Relaxed structures: Fm-3m VN(100) on Fm-3m Cu(100)

4 cells of VN(100) on 5 of Cu(100), with [01-1] along [01-3]; the film is strained by −2.6% and −2.6% in the plane and +1.8% along its normal. The learned potential PET-MAD placed the film on the substrate, for up to three pairs of terminations. DFT then relaxed up to 6 Å on each side of the interface, with the rest of the substrate held and the rest of the film rigid, and the same atoms of each slab alone.

The interface (35 Cu, 24 N and 24 V atoms), relaxed in r2SCAN+rVV10:
83
Lattice="2.5239 5.0479 0 -5.0479 2.5239 0 0 0 38.4" pbc="T T F"
Cu -2.524 2.523 7.526
Cu 0 2.523 7.526
Cu -2.524 5.047 7.526
Cu 0 5.047 7.526
Cu -2.524 7.57 7.526
Cu -1.263 1.261 9.244
Cu -3.787 3.784 9.244
Cu -1.263 3.784 9.244
Cu 1.261 3.784 9.244
Cu -1.263 6.308 9.244
Cu 0.001 0.001 11.022
Cu -2.523 2.525 11.022
Cu 0.001 2.525 11.022
Cu -2.523 5.049 11.022
Cu 0.001 5.049 11.022
Cu -1.262 1.262 12.776
Cu -3.786 3.786 12.776
Cu -1.262 3.786 12.776
Cu 1.262 3.786 12.776
Cu -1.262 6.31 12.776
Cu -2.519 2.537 14.557
Cu -0.003 2.51 14.557
Cu -2.511 5.046 14.577
Cu -0.001 5.05 14.563
Cu 2.509 5.048 14.573
Cu -3.79 3.781 16.349
Cu 1.229 3.766 16.334
Cu -1.233 6.337 16.334
Cu -1.287 1.284 16.378
Cu -1.234 3.76 16.372
Cu 2.477 5.007 18.031
Cu -2.486 5.078 18.001
Cu -0.008 5.055 18.134
Cu 0.043 2.468 18.207
Cu -2.556 2.582 18.209
N 0.059 1.915 20.196
N -2.479 3.155 20.198
N 1.317 4.425 20.43
N -1.21 5.69 20.436
V -1.773 1.286 20.555
V -4.317 2.566 20.572
V -0.646 3.779 20.559
V -3.151 5.03 20.569
V 0.056 1.902 22.367
V -2.474 3.167 22.368
V 1.315 4.435 22.454
V -1.207 5.68 22.456
N -1.84 1.283 22.559
N -4.362 2.537 22.573
N -0.577 3.785 22.562
N -3.104 5.055 22.572
N 0.055 1.899 24.573
N -2.47 3.169 24.574
N 1.313 4.431 24.611
N -1.205 5.685 24.611
V -1.831 1.289 24.779
V -4.352 2.536 24.774
V -0.576 3.78 24.778
V -3.103 5.059 24.772
N -1.839 1.273 26.733
V 0.054 1.904 26.733
N -4.363 2.535 26.733
V -2.47 3.166 26.733
N -0.577 3.797 26.733
V 1.316 4.428 26.733
N -3.101 5.059 26.733
V -1.208 5.69 26.733
N 0.058 1.901 28.787
N -2.466 3.163 28.787
N 1.32 4.425 28.787
N -1.204 5.687 28.787
V -1.835 1.271 28.943
V -4.359 2.533 28.943
V -0.574 3.795 28.943
V -3.098 5.057 28.943
V 0.049 1.903 30.746
V -2.475 3.165 30.746
V 1.311 4.427 30.746
V -1.213 5.689 30.746
N -1.84 1.272 31.026
N -4.364 2.534 31.026
N -0.578 3.796 31.026
N -3.102 5.058 31.026

The strained slab of Fm-3m VN(100) alone (24 N and 24 V atoms), relaxed in r2SCAN+rVV10:
48
Lattice="2.5239 5.0479 0 -5.0479 2.5239 0 0 0 24" pbc="T T F"
N 0.183 1.931 6.613
N -2.341 3.193 6.613
N 1.445 4.455 6.615
N -1.079 5.717 6.615
V -1.71 1.3 6.918
V -4.233 2.562 6.917
V -0.448 3.822 6.918
V -2.972 5.084 6.917
V 0.18 1.935 8.73
V -2.339 3.198 8.73
V 1.447 4.46 8.731
V -1.083 5.721 8.731
N -1.713 1.304 8.874
N -4.233 2.568 8.874
N -0.447 3.83 8.874
N -2.975 5.09 8.874
N 0.182 1.938 10.898
N -2.342 3.198 10.898
N 1.444 4.46 10.898
N -1.08 5.724 10.898
V -1.708 1.307 11.073
V -4.238 2.57 11.073
V -0.452 3.831 11.073
V -2.97 5.093 11.073
N -1.711 1.304 13.03
V 0.182 1.935 13.03
N -4.235 2.566 13.03
V -2.342 3.197 13.03
N -0.449 3.828 13.03
V 1.444 4.458 13.03
N -2.973 5.09 13.03
V -1.08 5.72 13.03
N 0.185 1.932 15.083
N -2.338 3.194 15.083
N 1.447 4.456 15.083
N -1.077 5.718 15.083
V -1.708 1.302 15.24
V -4.232 2.564 15.24
V -0.446 3.826 15.24
V -2.97 5.088 15.24
V 0.176 1.933 17.043
V -2.347 3.195 17.043
V 1.439 4.457 17.043
V -1.085 5.719 17.043
N -1.713 1.302 17.322
N -4.237 2.564 17.322
N -0.451 3.826 17.322
N -2.975 5.088 17.322
